Relaxed structures from a DFT study of these cases:
- MoCl5 adsorbed on a full inhibitor layer of pentanenitrile (bound by BuCN → C5H8N* + ½ H2; 2.6 per nm²) on bare Mo(110)
- the reaction MoCl5 → MoCl4* + Cl* at a full inhibitor layer of pentanenitrile (bound by BuCN → C5H8N* + ½ H2; 2.6 per nm²) on bare Mo(110)
- MoCl5 adsorbed on a full inhibitor layer of pentanenitrile (bound by BuCN → C5H8N* + ½ H2; 2.6 per nm²), less one molecule per cell, on bare Mo(110)
- the reaction MoCl5 → MoCl4* + Cl* at a full inhibitor layer of pentanenitrile (bound by BuCN → C5H8N* + ½ H2; 2.6 per nm²), less one molecule per cell, on bare Mo(110)

They can include metastable forms and reference structures, such as a clean host or a free molecule. Learned potentials proposed many of the starting structures, and made any amorphous part.

A slab (C20Cl5H32Mo89N4, net moment 2.8 μB), relaxed in r2SCAN+rVV10 with the first 44 atoms held:
150
Lattice="12.9631 0 0 -6.1003 11.8623 0 0 0 25" pbc="T T F"
Mo 6.482 0 6
Mo 9.15 0.539 6
Mo 11.819 1.078 6
Mo 1.525 1.618 6
Mo 4.194 2.157 6
Mo 6.863 2.696 6
Mo 9.532 3.235 6
Mo -0.762 3.774 6
Mo 1.906 4.314 6
Mo 4.575 4.853 6
Mo 7.244 5.392 6
Mo -3.05 5.931 6
Mo -0.381 6.47 6
Mo 2.288 7.01 6
Mo 4.957 7.549 6
Mo 7.625 8.088 6
Mo -2.669 8.627 6
Mo 0 9.166 6
Mo 2.669 9.706 6
Mo 5.338 10.245 6
Mo -4.957 10.784 6
Mo -2.288 11.323 6
Mo 0 0 8.223
Mo 2.669 0.539 8.223
Mo 5.338 1.078 8.223
Mo 8.007 1.618 8.223
Mo 10.676 2.157 8.223
Mo 0.381 2.696 8.223
Mo 3.05 3.235 8.223
Mo 5.719 3.774 8.223
Mo 8.388 4.314 8.223
Mo -1.906 4.853 8.223
Mo 0.763 5.392 8.223
Mo 3.431 5.931 8.223
Mo 6.1 6.47 8.223
Mo 8.769 7.01 8.223
Mo -1.525 7.549 8.223
Mo 1.144 8.088 8.223
Mo 3.813 8.627 8.223
Mo 6.482 9.166 8.223
Mo -3.813 9.706 8.223
Mo -1.144 10.245 8.223
Mo 1.525 10.784 8.223
Mo 4.194 11.323 8.223
Mo 1.537 1.627 10.425
Mo 9.55 3.199 10.414
Mo -0.782 3.781 10.414
Mo -0.381 6.482 10.439
Mo -0.01 9.165 10.362
Mo 5.333 10.229 10.439
Mo -2.261 11.327 10.435
Mo 6.502 0.023 10.462
Mo 9.171 0.56 10.45
Mo 11.836 1.088 10.488
Mo 4.183 2.172 10.507
Mo 6.866 2.694 10.479
Mo 1.907 4.326 10.514
Mo 4.604 4.855 10.519
Mo 7.245 5.381 10.456
Mo -3.051 5.937 10.451
Mo 2.308 7.026 10.452
Mo 4.942 7.535 10.487
Mo 7.598 8.072 10.484
Mo -2.671 8.628 10.473
Mo 2.679 9.72 10.471
Mo -4.933 10.786 10.472
Mo 8.404 4.303 12.541
Mo -1.847 4.866 12.524
Mo 1.096 8.149 12.514
Mo -1.093 10.292 12.543
Mo 1.531 10.819 12.522
Mo 10.664 2.132 12.636
Mo 0.709 5.421 12.603
Mo 6.528 9.17 12.617
Mo 6.806 11.761 12.606
Mo 2.755 0.58 12.656
Mo 5.441 1.119 12.724
Mo 8.032 1.622 12.695
Mo 0.288 2.746 12.697
Mo 2.947 3.238 12.725
Mo 5.658 3.814 12.739
Mo 3.414 5.999 12.704
Mo 8.839 7 12.689
Mo -1.567 7.566 12.659
Mo 3.827 8.713 12.745
Mo -3.836 9.649 12.675
Mo 4.214 11.318 12.665
Mo 6.152 6.56 12.78
N 1.051 0.967 13.797
N -2.668 10.842 13.837
N 6.975 4.854 13.903
N 1.716 6.632 13.883
C 1.729 2.061 14.237
C 7.941 5.766 14.199
C 2.507 7.709 14.186
C -1.704 11.733 14.19
H -0.892 8.188 14.47
H 3.674 11.361 14.545
H -1.894 4.936 14.612
H 8.522 2.004 14.669
H 10.995 2.373 14.714
C -0.949 2.882 14.694
Cl 3.844 4.462 14.74
C -3.192 7.961 14.672
H -3.437 9.039 14.716
C 3.87 10.24 14.716
C 6.239 1.973 14.806
H 6.169 3.062 14.901
H 1.687 10.217 14.92
C -1.186 4.302 15.201
Cl 5.588 7.203 15.178
C -1.74 7.892 15.172
H 6.024 10.271 15.208
C 7.65 1.661 15.304
H -0.249 4.857 15.308
H 7.803 0.603 15.522
C 2.584 9.835 15.453
C 4.757 0.047 15.64
C 8.421 5.961 15.616
H -1.488 6.917 15.589
C 2.425 8.323 15.564
H -0.327 1.066 15.727
C 1.373 2.386 15.677
C 5.046 10.257 15.705
C 5.212 1.472 15.845
C -0.142 2.138 15.793
H 4.331 2.114 15.786
H 9.261 5.277 15.78
C 8.848 7.403 15.786
H 7.944 8.014 15.794
H 1.632 3.415 15.921
H -0.54 11.196 15.873
H -1.578 8.649 15.95
H 1.493 8.038 16.062
H 7.858 2.236 16.217
H -1.669 4.293 16.19
H 3.245 7.98 16.219
H 7.647 5.685 16.335
H 4.992 11.159 16.327
H -2.192 11.658 16.286
H 1.914 1.742 16.381
H 5.027 9.405 16.382
H 2.561 10.282 16.457
H -0.486 2.468 16.781
H -3.636 7.542 16.763
H 5.622 1.61 16.852
Mo 4.229 5.969 16.868
Cl 5.726 4.369 17.572
Cl 2.154 5.333 17.707
Cl 4.71 7.59 18.444

A slab (C20Cl5H32Mo89N4, net moment 2.8 μB), relaxed in r2SCAN+rVV10 with the first 44 atoms held:
150
Lattice="12.9631 0 0 -6.1003 11.8623 0 0 0 25" pbc="T T F"
Mo 6.482 0 6
Mo 9.15 0.539 6
Mo 11.819 1.078 6
Mo 1.525 1.618 6
Mo 4.194 2.157 6
Mo 6.863 2.696 6
Mo 9.532 3.235 6
Mo -0.762 3.774 6
Mo 1.906 4.314 6
Mo 4.575 4.853 6
Mo 7.244 5.392 6
Mo -3.05 5.931 6
Mo -0.381 6.47 6
Mo 2.288 7.01 6
Mo 4.957 7.549 6
Mo 7.625 8.088 6
Mo -2.669 8.627 6
Mo 0 9.166 6
Mo 2.669 9.706 6
Mo 5.338 10.245 6
Mo -4.957 10.784 6
Mo -2.288 11.323 6
Mo 0 0 8.223
Mo 2.669 0.539 8.223
Mo 5.338 1.078 8.223
Mo 8.007 1.618 8.223
Mo 10.676 2.157 8.223
Mo 0.381 2.696 8.223
Mo 3.05 3.235 8.223
Mo 5.719 3.774 8.223
Mo 8.388 4.314 8.223
Mo -1.906 4.853 8.223
Mo 0.763 5.392 8.223
Mo 3.431 5.931 8.223
Mo 6.1 6.47 8.223
Mo 8.769 7.01 8.223
Mo -1.525 7.549 8.223
Mo 1.144 8.088 8.223
Mo 3.813 8.627 8.223
Mo 6.482 9.166 8.223
Mo -3.813 9.706 8.223
Mo -1.144 10.245 8.223
Mo 1.525 10.784 8.223
Mo 4.194 11.323 8.223
Mo 9.171 0.555 10.439
Mo 1.531 1.626 10.413
Mo 9.548 3.189 10.416
Mo -0.781 3.786 10.409
Mo -3.048 5.943 10.447
Mo -0.379 6.488 10.443
Mo -0.01 9.167 10.376
Mo 5.335 10.224 10.436
Mo -2.26 11.329 10.44
Mo 6.506 0.029 10.48
Mo 11.834 1.087 10.486
Mo 4.177 2.174 10.489
Mo 6.869 2.689 10.48
Mo 1.902 4.327 10.509
Mo 4.602 4.862 10.507
Mo 7.247 5.381 10.45
Mo 2.306 7.026 10.459
Mo 4.946 7.535 10.492
Mo 7.599 8.072 10.492
Mo -2.671 8.632 10.482
Mo 2.674 9.719 10.473
Mo -4.93 10.786 10.467
Mo 8.401 4.311 12.517
Mo -1.851 4.865 12.517
Mo 1.103 8.153 12.535
Mo 1.542 10.823 12.538
Mo 2.748 0.581 12.631
Mo 10.68 2.128 12.612
Mo 0.712 5.423 12.605
Mo 6.522 9.172 12.622
Mo -1.099 10.29 12.58
Mo 4.213 11.308 12.646
Mo 6.812 11.762 12.591
Mo 5.466 1.099 12.704
Mo 0.288 2.75 12.69
Mo 2.946 3.221 12.705
Mo 5.644 3.844 12.666
Mo 3.418 5.991 12.709
Mo 8.821 6.991 12.692
Mo -1.567 7.572 12.657
Mo 3.841 8.697 12.736
Mo -3.828 9.651 12.687
Mo 7.997 1.614 12.791
Mo 6.157 6.563 12.831
N 1.046 0.96 13.788
N 6.966 4.768 13.921
N 1.729 6.616 13.898
N -2.677 10.873 13.864
C 1.728 2.051 14.222
C 7.912 5.713 14.196
C 2.536 7.685 14.193
C -1.743 11.813 14.184
H 8.779 2.407 14.437
H -0.918 8.153 14.491
H -1.889 4.933 14.612
H 3.877 11.262 14.562
H 11.009 2.363 14.703
C -0.944 2.881 14.691
Cl 3.894 4.309 14.726
C -3.225 7.954 14.666
H -3.471 9.034 14.718
C 4.036 10.129 14.698
C 6.642 1.606 14.827
H 6.019 2.492 14.989
H 1.893 10.217 14.984
H 6.221 9.988 15.075
C 8.054 1.997 15.235
C -1.187 4.297 15.204
Cl 5.552 7 15.247
C -1.779 7.879 15.182
H -0.251 4.855 15.315
C 2.768 9.774 15.49
C 4.65 0.277 15.628
C 8.417 5.93 15.604
H -1.544 6.905 15.611
C 2.509 8.278 15.582
C 5.266 10.082 15.618
H 0.579 11.455 15.639
H -0.319 1.064 15.72
H 8.588 1.173 15.711
C 1.379 2.383 15.662
C 6.135 0.529 15.791
C -0.134 2.136 15.786
H 9.284 5.279 15.754
C 8.805 7.386 15.767
H 7.887 7.976 15.759
H 4.101 1.184 15.906
H 8.037 2.867 15.902
H 1.635 3.414 15.896
H -1.618 8.641 15.956
H 1.554 8.059 16.072
H -1.673 4.283 16.191
H 3.289 7.839 16.222
H 5.341 11.01 16.197
H 7.669 5.633 16.343
H 5.212 9.26 16.329
H -1.803 11.331 16.279
H 1.922 1.746 16.37
H 2.805 10.21 16.499
H -3.692 7.543 16.748
H 6.334 0.858 16.82
H -0.472 2.466 16.776
Mo 4.314 5.679 16.911
Cl 5.746 3.965 17.482
Cl 2.211 5.168 17.753
Cl 4.849 7.259 18.506

A slab (C20H32Mo88N4), relaxed in r2SCAN+rVV10 with the first 44 atoms held:
144
Lattice="12.9631 0 0 -6.1003 11.8623 0 0 0 25" pbc="T T F"
Mo 6.482 0 6
Mo 9.15 0.539 6
Mo 11.819 1.078 6
Mo 1.525 1.618 6
Mo 4.194 2.157 6
Mo 6.863 2.696 6
Mo 9.532 3.235 6
Mo -0.762 3.774 6
Mo 1.906 4.314 6
Mo 4.575 4.853 6
Mo 7.244 5.392 6
Mo -3.05 5.931 6
Mo -0.381 6.47 6
Mo 2.288 7.01 6
Mo 4.957 7.549 6
Mo 7.625 8.088 6
Mo -2.669 8.627 6
Mo 0 9.166 6
Mo 2.669 9.706 6
Mo 5.338 10.245 6
Mo -4.957 10.784 6
Mo -2.288 11.323 6
Mo 0 0 8.223
Mo 2.669 0.539 8.223
Mo 5.338 1.078 8.223
Mo 8.007 1.618 8.223
Mo 10.676 2.157 8.223
Mo 0.381 2.696 8.223
Mo 3.05 3.235 8.223
Mo 5.719 3.774 8.223
Mo 8.388 4.314 8.223
Mo -1.906 4.853 8.223
Mo 0.763 5.392 8.223
Mo 3.431 5.931 8.223
Mo 6.1 6.47 8.223
Mo 8.769 7.01 8.223
Mo -1.525 7.549 8.223
Mo 1.144 8.088 8.223
Mo 3.813 8.627 8.223
Mo 6.482 9.166 8.223
Mo -3.813 9.706 8.223
Mo -1.144 10.245 8.223
Mo 1.525 10.784 8.223
Mo 4.194 11.323 8.223
Mo 9.174 0.559 10.448
Mo 1.53 1.623 10.42
Mo 9.54 3.201 10.448
Mo -0.79 3.786 10.413
Mo 4.94 7.549 10.444
Mo 0.005 9.158 10.383
Mo 5.332 10.234 10.449
Mo -2.256 11.324 10.446
Mo 6.509 0.028 10.485
Mo 11.836 1.093 10.503
Mo 4.174 2.163 10.478
Mo 6.877 2.692 10.479
Mo 1.893 4.313 10.496
Mo 4.593 4.847 10.458
Mo 7.252 5.395 10.46
Mo 9.904 5.935 10.451
Mo -0.382 6.488 10.45
Mo 2.316 7.011 10.468
Mo 7.613 8.089 10.472
Mo -2.674 8.627 10.492
Mo 2.668 9.721 10.477
Mo -4.929 10.795 10.476
Mo -1.872 4.87 12.536
Mo 1.562 10.82 12.544
Mo 2.747 0.585 12.643
Mo 10.683 2.116 12.626
Mo 5.618 3.802 12.618
Mo 8.38 4.342 12.578
Mo 0.721 5.409 12.609
Mo 6.134 6.501 12.632
Mo -1.535 7.561 12.597
Mo 1.12 8.153 12.591
Mo 6.51 9.164 12.605
Mo -1.09 10.273 12.583
Mo 6.834 11.795 12.611
Mo 5.453 1.098 12.714
Mo 0.309 2.769 12.699
Mo 3.026 3.258 12.675
Mo 3.402 5.974 12.661
Mo 3.839 8.671 12.731
Mo -3.826 9.633 12.707
Mo 4.233 11.292 12.661
Mo 7.986 1.629 12.797
Mo 8.787 7.013 12.756
N 1.081 1.011 13.822
N 6.785 4.864 13.899
N 1.779 6.567 13.907
N -2.671 10.862 13.865
C 1.792 2.118 14.207
C 7.704 5.818 14.232
C 2.63 7.596 14.214
C -1.714 11.775 14.189
H 8.76 2.456 14.427
H -2.085 4.827 14.622
H -1.253 8.091 14.603
H 11.1 2.301 14.738
C -0.907 2.91 14.721
C 4.217 9.882 14.687
H 4.272 11.024 14.683
C 6.65 1.589 14.833
C -3.531 8.009 14.757
H -3.681 9.111 14.792
H 6.423 9.694 14.788
H 5.959 2.429 14.985
C 8.036 2.064 15.24
C -1.291 4.304 15.21
H 2.141 10.093 15.234
H -0.425 4.968 15.287
C -2.106 7.804 15.279
C 5.507 9.448 15.372
H 0.673 11.406 15.536
C 4.726 0.165 15.638
C 1.478 2.515 15.641
H -1.934 6.78 15.611
C 2.723 8.084 15.642
H 5.505 8.377 15.575
C 3.031 9.576 15.612
C 8.036 6.07 15.683
C 6.21 0.455 15.764
H -0.183 1.176 15.823
H 8.599 1.282 15.752
C -0.031 2.256 15.825
H 1.737 3.565 15.799
C 8.439 7.526 15.836
H 7.537 8.127 15.761
H 7.993 2.963 15.863
H 4.154 1.032 15.991
H 8.862 5.405 15.972
H -1.9 8.469 16.131
H -1.76 4.262 16.206
H 3.514 7.533 16.166
H 1.785 7.878 16.171
H -1.674 11.167 16.248
H 7.183 5.816 16.325
H 5.671 9.974 16.325
H 2.047 1.918 16.365
H 3.22 9.949 16.63
H 6.44 0.724 16.805
H -0.349 2.626 16.808
H 8.859 7.705 16.836

A slab (C20H32Mo88N4), relaxed in r2SCAN+rVV10 with the first 44 atoms held:
144
Lattice="12.9631 0 0 -6.1003 11.8623 0 0 0 25" pbc="T T F"
Mo 6.482 0 6
Mo 9.15 0.539 6
Mo 11.819 1.078 6
Mo 1.525 1.618 6
Mo 4.194 2.157 6
Mo 6.863 2.696 6
Mo 9.532 3.235 6
Mo -0.762 3.774 6
Mo 1.906 4.314 6
Mo 4.575 4.853 6
Mo 7.244 5.392 6
Mo -3.05 5.931 6
Mo -0.381 6.47 6
Mo 2.288 7.01 6
Mo 4.957 7.549 6
Mo 7.625 8.088 6
Mo -2.669 8.627 6
Mo 0 9.166 6
Mo 2.669 9.706 6
Mo 5.338 10.245 6
Mo -4.957 10.784 6
Mo -2.288 11.323 6
Mo 0 0 8.223
Mo 2.669 0.539 8.223
Mo 5.338 1.078 8.223
Mo 8.007 1.618 8.223
Mo 10.676 2.157 8.223
Mo 0.381 2.696 8.223
Mo 3.05 3.235 8.223
Mo 5.719 3.774 8.223
Mo 8.388 4.314 8.223
Mo -1.906 4.853 8.223
Mo 0.763 5.392 8.223
Mo 3.431 5.931 8.223
Mo 6.1 6.47 8.223
Mo 8.769 7.01 8.223
Mo -1.525 7.549 8.223
Mo 1.144 8.088 8.223
Mo 3.813 8.627 8.223
Mo 6.482 9.166 8.223
Mo -3.813 9.706 8.223
Mo -1.144 10.245 8.223
Mo 1.525 10.784 8.223
Mo 4.194 11.323 8.223
Mo 1.526 1.622 10.416
Mo 9.547 3.218 10.433
Mo -0.79 3.786 10.416
Mo -0.378 6.488 10.448
Mo 4.939 7.54 10.445
Mo 0.006 9.164 10.383
Mo 5.327 10.235 10.449
Mo -2.254 11.32 10.446
Mo 6.505 0.011 10.461
Mo 9.17 0.563 10.451
Mo 11.834 1.093 10.496
Mo 4.183 2.165 10.502
Mo 6.865 2.698 10.489
Mo 1.898 4.314 10.498
Mo 4.593 4.844 10.466
Mo 7.246 5.39 10.47
Mo 9.902 5.937 10.453
Mo 2.316 7.012 10.468
Mo 7.606 8.09 10.47
Mo -2.671 8.628 10.488
Mo 2.673 9.718 10.475
Mo -4.929 10.795 10.476
Mo -1.868 4.878 12.536
Mo 1.551 10.821 12.533
Mo 8.063 1.646 12.639
Mo 8.409 4.338 12.594
Mo 0.729 5.411 12.611
Mo 6.132 6.48 12.627
Mo -1.523 7.567 12.592
Mo 1.122 8.148 12.581
Mo 6.512 9.16 12.595
Mo -1.092 10.294 12.583
Mo 6.816 11.791 12.607
Mo 2.731 0.594 12.661
Mo 5.412 1.119 12.738
Mo 10.66 2.122 12.654
Mo 0.291 2.771 12.694
Mo 3.018 3.263 12.677
Mo 5.647 3.734 12.744
Mo 3.415 5.963 12.671
Mo 3.833 8.675 12.736
Mo -3.837 9.631 12.701
Mo 4.24 11.289 12.67
Mo 8.804 7.032 12.762
N 1.06 1.006 13.82
N 6.846 4.942 13.866
N 1.786 6.571 13.903
N -2.669 10.834 13.852
C 1.752 2.122 14.211
C 7.759 5.877 14.245
C 2.614 7.617 14.218
C -1.785 11.8 14.213
H -2.091 4.86 14.616
H -1.263 8.125 14.6
H 8.218 2.097 14.709
H 11.03 2.333 14.741
C -0.957 2.915 14.71
C 4.157 9.914 14.689
H 4.236 11.055 14.689
C 5.962 2.133 14.772
H 5.935 3.24 14.837
C -3.533 8.044 14.771
H -3.679 9.145 14.801
H 6.349 9.709 14.829
C -1.307 4.317 15.201
H 2.056 10.143 15.182
C 7.339 1.754 15.318
H -0.427 4.961 15.28
C -2.107 7.834 15.285
C 5.429 9.454 15.397
H 7.445 0.68 15.483
H 3.992 2.337 15.582
C 1.414 2.507 15.645
H -1.932 6.808 15.608
C 2.646 8.137 15.637
H 5.421 8.378 15.573
C 2.944 9.632 15.587
C 4.499 0.268 15.674
C 8.048 6.114 15.704
H -0.246 1.163 15.788
C 4.877 1.732 15.783
C -0.094 2.243 15.809
H 1.67 3.557 15.816
H 7.53 8.167 15.767
C 8.437 7.572 15.854
H 8.869 5.451 16.01
H 1.69 7.932 16.134
H -1.893 8.494 16.138
H -0.804 11.489 16.071
H 3.588 0.029 16.236
H -1.779 4.28 16.196
H 3.421 7.61 16.206
H 7.545 2.263 16.272
H 7.18 5.853 16.322
H 1.974 1.906 16.373
H 5.571 9.956 16.367
H 3.109 10.024 16.602
H 5.209 1.97 16.805
H -0.422 2.596 16.795
H 8.852 7.766 16.854

A slab (C20Cl5H32Mo89N4, net moment 2.2 μB), relaxed in r2SCAN+rVV10 with the first 44 atoms held:
150
Lattice="12.9631 0 0 -6.1003 11.8623 0 0 0 25" pbc="T T F"
Mo 6.482 0 6
Mo 9.15 0.539 6
Mo 11.819 1.078 6
Mo 1.525 1.618 6
Mo 4.194 2.157 6
Mo 6.863 2.696 6
Mo 9.532 3.235 6
Mo -0.762 3.774 6
Mo 1.906 4.314 6
Mo 4.575 4.853 6
Mo 7.244 5.392 6
Mo -3.05 5.931 6
Mo -0.381 6.47 6
Mo 2.288 7.01 6
Mo 4.957 7.549 6
Mo 7.625 8.088 6
Mo -2.669 8.627 6
Mo 0 9.166 6
Mo 2.669 9.706 6
Mo 5.338 10.245 6
Mo -4.957 10.784 6
Mo -2.288 11.323 6
Mo 0 0 8.223
Mo 2.669 0.539 8.223
Mo 5.338 1.078 8.223
Mo 8.007 1.618 8.223
Mo 10.676 2.157 8.223
Mo 0.381 2.696 8.223
Mo 3.05 3.235 8.223
Mo 5.719 3.774 8.223
Mo 8.388 4.314 8.223
Mo -1.906 4.853 8.223
Mo 0.763 5.392 8.223
Mo 3.431 5.931 8.223
Mo 6.1 6.47 8.223
Mo 8.769 7.01 8.223
Mo -1.525 7.549 8.223
Mo 1.144 8.088 8.223
Mo 3.813 8.627 8.223
Mo 6.482 9.166 8.223
Mo -3.813 9.706 8.223
Mo -1.144 10.245 8.223
Mo 1.525 10.784 8.223
Mo 4.194 11.323 8.223
Mo 9.161 0.552 10.426
Mo 9.542 3.196 10.426
Mo 7.262 5.365 10.416
Mo 9.903 5.937 10.425
Mo -0.392 6.48 10.447
Mo 0 9.157 10.367
Mo 5.319 10.209 10.439
Mo -2.266 11.321 10.44
Mo 6.491 0.023 10.466
Mo 11.83 1.101 10.482
Mo 1.514 1.659 10.452
Mo 4.155 2.162 10.487
Mo 6.857 2.682 10.482
Mo -0.769 3.795 10.494
Mo 1.897 4.322 10.536
Mo 4.585 4.838 10.486
Mo 2.349 7.039 10.483
Mo 4.943 7.54 10.452
Mo 7.611 8.089 10.47
Mo -2.678 8.628 10.483
Mo 2.666 9.721 10.452
Mo -4.93 10.792 10.458
Mo 8.41 4.342 12.546
Mo -1.958 4.842 12.55
Mo 1.538 10.811 12.525
Mo 6.828 11.775 12.537
Mo 2.781 0.596 12.619
Mo 10.64 2.047 12.639
Mo 5.623 3.781 12.629
Mo 0.848 5.552 12.634
Mo 6.199 6.478 12.614
Mo -1.515 7.592 12.558
Mo 1.068 8.192 12.569
Mo 6.548 9.184 12.589
Mo -1.128 10.292 12.596
Mo 4.222 11.272 12.605
Mo 5.48 1.054 12.713
Mo 3.403 5.977 12.738
Mo 8.784 7.024 12.725
Mo -3.836 9.619 12.72
Mo 7.995 1.61 12.752
Mo 2.976 3.215 12.809
Mo 3.8 8.748 12.871
Mo 0.094 2.849 12.957
N 1.034 1.001 13.684
N 6.875 4.804 13.863
N -2.703 10.868 13.87
C 7.731 5.804 14.209
N 2.006 6.813 14.175
C -1.769 11.796 14.205
C 1.676 2.031 14.28
C 2.232 8.197 14.307
H 8.717 2.392 14.433
Cl -0.412 4.74 14.472
Cl 4.879 7.135 14.529
H -1.332 7.923 14.639
H 4.208 11.404 14.564
H 11.073 1.253 14.709
C -3.604 8.034 14.728
C 4.044 10.288 14.745
C 6.61 1.536 14.825
H -3.652 9.143 14.793
H 1.968 10.825 14.844
C 11.742 2.1 14.997
H 6.009 2.434 14.964
Cl 4.055 3.761 15.018
C 8.021 1.925 15.222
H 6.158 9.964 15.229
C -2.224 7.668 15.275
H 10.211 3.666 15.366
Mo 2.385 5.463 15.546
H -2.145 6.611 15.53
C 2.699 10.266 15.461
H 7.371 8.187 15.55
C 4.593 0.26 15.652
H -0.015 0.407 15.698
H 8.58 1.097 15.656
C 7.942 6.142 15.663
C 8.282 7.618 15.749
C 2.183 8.859 15.652
C 5.177 9.977 15.723
H 0.492 11.413 15.735
C 6.077 0.506 15.83
C 1.29 2.095 15.753
H 4.036 1.164 15.917
C -0.115 1.474 15.896
H 8.014 2.763 15.928
C 10.916 3.025 15.903
H 8.77 5.53 16.047
H 1.301 3.132 16.116
H 1.171 8.849 16.073
H -1.984 8.24 16.183
H 5.039 9.022 16.231
H 7.054 5.887 16.252
H -1.866 11.309 16.292
H 1.995 1.543 16.385
H 2.814 8.318 16.369
H 2.74 10.798 16.424
H -1.41 3.672 16.51
H 5.227 10.748 16.503
H 10.344 2.412 16.608
H 6.271 0.872 16.848
H 8.609 7.88 16.764
H -0.429 1.568 16.942
Cl 0.637 6.118 16.998
Cl 3.818 5.842 17.371

A slab (C15Cl5H24Mo89N3, net moment 0.9 μB), relaxed in r2SCAN+rVV10 with the first 44 atoms held:
136
Lattice="12.9631 0 0 -6.1003 11.8623 0 0 0 25" pbc="T T F"
Mo 6.482 0 6
Mo 9.15 0.539 6
Mo 11.819 1.078 6
Mo 1.525 1.618 6
Mo 4.194 2.157 6
Mo 6.863 2.696 6
Mo 9.532 3.235 6
Mo -0.762 3.774 6
Mo 1.906 4.314 6
Mo 4.575 4.853 6
Mo 7.244 5.392 6
Mo -3.05 5.931 6
Mo -0.381 6.47 6
Mo 2.288 7.01 6
Mo 4.957 7.549 6
Mo 7.625 8.088 6
Mo -2.669 8.627 6
Mo 0 9.166 6
Mo 2.669 9.706 6
Mo 5.338 10.245 6
Mo -4.957 10.784 6
Mo -2.288 11.323 6
Mo 0 0 8.223
Mo 2.669 0.539 8.223
Mo 5.338 1.078 8.223
Mo 8.007 1.618 8.223
Mo 10.676 2.157 8.223
Mo 0.381 2.696 8.223
Mo 3.05 3.235 8.223
Mo 5.719 3.774 8.223
Mo 8.388 4.314 8.223
Mo -1.906 4.853 8.223
Mo 0.763 5.392 8.223
Mo 3.431 5.931 8.223
Mo 6.1 6.47 8.223
Mo 8.769 7.01 8.223
Mo -1.525 7.549 8.223
Mo 1.144 8.088 8.223
Mo 3.813 8.627 8.223
Mo 6.482 9.166 8.223
Mo -3.813 9.706 8.223
Mo -1.144 10.245 8.223
Mo 1.525 10.784 8.223
Mo 4.194 11.323 8.223
Mo -0.781 3.782 10.421
Mo -0.376 6.488 10.449
Mo 4.943 7.563 10.41
Mo -2.665 8.625 10.445
Mo 0.004 9.172 10.418
Mo -4.956 10.788 10.426
Mo -2.268 11.309 10.412
Mo 6.52 0.022 10.46
Mo 9.172 0.55 10.475
Mo 11.828 1.105 10.489
Mo 1.55 1.613 10.453
Mo 4.183 2.179 10.48
Mo 6.872 2.699 10.51
Mo 9.525 3.208 10.474
Mo 1.892 4.303 10.491
Mo 4.592 4.845 10.453
Mo 7.238 5.39 10.473
Mo 9.908 5.931 10.459
Mo 2.306 7.011 10.466
Mo 7.619 8.1 10.455
Mo 2.67 9.71 10.468
Mo 5.315 10.237 10.458
Mo -1.855 4.877 12.542
Mo -1.133 10.265 12.544
Mo 2.681 0.461 12.579
Mo 5.325 1.06 12.588
Mo 0.739 5.402 12.62
Mo 3.448 5.975 12.587
Mo 6.13 6.524 12.577
Mo -1.507 7.585 12.617
Mo 1.187 8.124 12.615
Mo 6.508 9.175 12.587
Mo -3.784 9.643 12.61
Mo 1.483 10.786 12.578
Mo 4.247 11.298 12.636
Mo 6.838 11.803 12.592
Mo 10.713 2.146 12.656
Mo 0.271 2.779 12.706
Mo 3.016 3.191 12.74
Mo 8.43 4.359 12.69
Mo 8.843 7.049 12.704
Mo 3.844 8.66 12.728
Mo 8 1.651 12.805
Mo 5.679 3.759 12.808
N 1.094 0.984 13.813
N 6.792 5.106 13.884
N 1.815 6.513 13.914
C 1.765 2.104 14.207
C 7.748 6.02 14.22
C 2.738 7.466 14.222
H -1.004 8.084 14.537
H -2.052 4.833 14.639
C -3.316 8.156 14.627
H -3.384 9.298 14.604
H 6.575 9.749 14.624
C -0.934 2.88 14.737
C 4.336 9.746 14.707
H 4.292 10.88 14.728
Cl 7.815 0.047 14.836
Cl 4.499 0.053 14.756
H 11.065 2.296 14.775
Mo 6.239 1.931 14.882
Cl 8.49 3.036 14.959
Cl 4.394 3.618 14.973
C -1.274 4.285 15.228
C -1.909 7.9 15.193
H -0.389 4.923 15.304
C 5.713 9.407 15.257
H 5.808 8.338 15.45
C 1.439 2.487 15.641
H -1.825 6.893 15.601
H 2.344 9.764 15.587
C 8.085 6.355 15.653
C 3.051 7.782 15.663
C 8.635 7.776 15.739
H 7.803 8.468 15.678
H -0.209 1.12 15.796
C -0.06 2.199 15.824
H 1.67 3.541 15.807
C 3.302 9.279 15.754
H 8.824 5.628 16.011
H 3.93 7.2 15.967
H -1.684 8.614 15.996
H -1.747 4.253 16.221
H 5.929 9.938 16.196
H 7.205 6.233 16.297
H 2.225 7.475 16.313
H 2.039 1.906 16.353
H -3.869 7.932 16.724
H -0.384 2.541 16.815
H 3.633 9.558 16.763
Cl 6.128 1.744 17.274
